Relaxed point defects in MnPt2Si (Pnma)

Each is one defect in a periodic cell, named by the atoms that it adds and removes. Nearby atoms may have rearranged, and its site needn't be the most stable one. Unless it was free, the lattice is the bulk crystal's, which may come from another functional.

One Mn vacancy (Mn15Pt32Si16, net moment 64.1 μB), relaxed in r2SCAN:
63
Lattice="0 0 -10.9058 6.4354 6.9432 5.4529 6.4354 -6.9432 -5.4529" pbc="T T T"
Pt 7.772 -3.799 -13.204
Si 5.762 -5.207 -13.057
Mn 6.318 -1.718 -11.791
Pt 4.592 -3.817 -11.328
Pt 8.331 -3.128 -10.473
Pt 1.93 -0.372 -10.469
Pt 8.322 -0.333 -10.492
Si 3.938 -1.756 -10.181
Si 10.375 -1.731 -10.186
Mn 6.563 -5.207 -9.98
Mn 9.812 1.736 -9.079
Mn 3.312 1.736 -9.048
Si 7.151 -1.733 -8.876
Pt 5.133 -3.147 -8.579
Pt 11.556 -0.357 -8.581
Pt 5.097 -0.343 -8.572
Pt 1.337 0.328 -7.751
Pt 7.769 0.341 -7.771
Pt 7.769 3.13 -7.771
Pt 7.791 -3.806 -7.736
Si 5.72 1.736 -7.46
Si 5.78 -5.207 -7.383
Mn 3.104 -1.769 -7.274
Mn 9.547 -1.713 -7.288
Mn 6.319 -1.737 -6.325
Mn 6.319 5.208 -6.325
Si 8.982 1.736 -6.183
Si 2.497 1.736 -6.15
Pt 4.537 -3.808 -5.865
Pt 4.545 0.336 -5.851
Pt 11.027 0.346 -5.875
Pt 4.545 3.136 -5.851
Pt 8.365 -3.099 -5.016
Pt 1.895 -0.344 -5.02
Pt 8.332 -0.312 -5.048
Pt 8.332 3.784 -5.048
Si 3.939 -1.741 -4.733
Si 10.374 -1.715 -4.728
Mn 6.563 1.736 -4.56
Mn 3.346 1.736 -3.605
Mn 9.812 1.736 -3.616
Si 7.157 -1.738 -3.435
Si 7.157 5.209 -3.435
Pt 5.121 -3.115 -3.128
Pt 5.108 -0.323 -3.127
Pt 11.569 -0.324 -3.126
Pt 5.108 3.795 -3.127
Pt 1.356 0.335 -2.283
Pt 7.768 0.341 -2.323
Pt 7.768 3.13 -2.323
Si 5.721 1.736 -1.993
Mn 3.112 -1.759 -1.835
Mn 9.539 -1.703 -1.821
Mn 6.318 5.19 -0.885
Si 8.958 1.736 -0.719
Si 2.474 1.736 -0.646
Pt 4.548 0.338 -0.39
Pt 10.972 0.336 -0.412
Pt 4.548 3.133 -0.39
Pt 8.322 3.805 0.414
Mn 6.564 1.736 0.895
Si 7.151 5.205 2.029
Pt 5.097 3.815 2.334
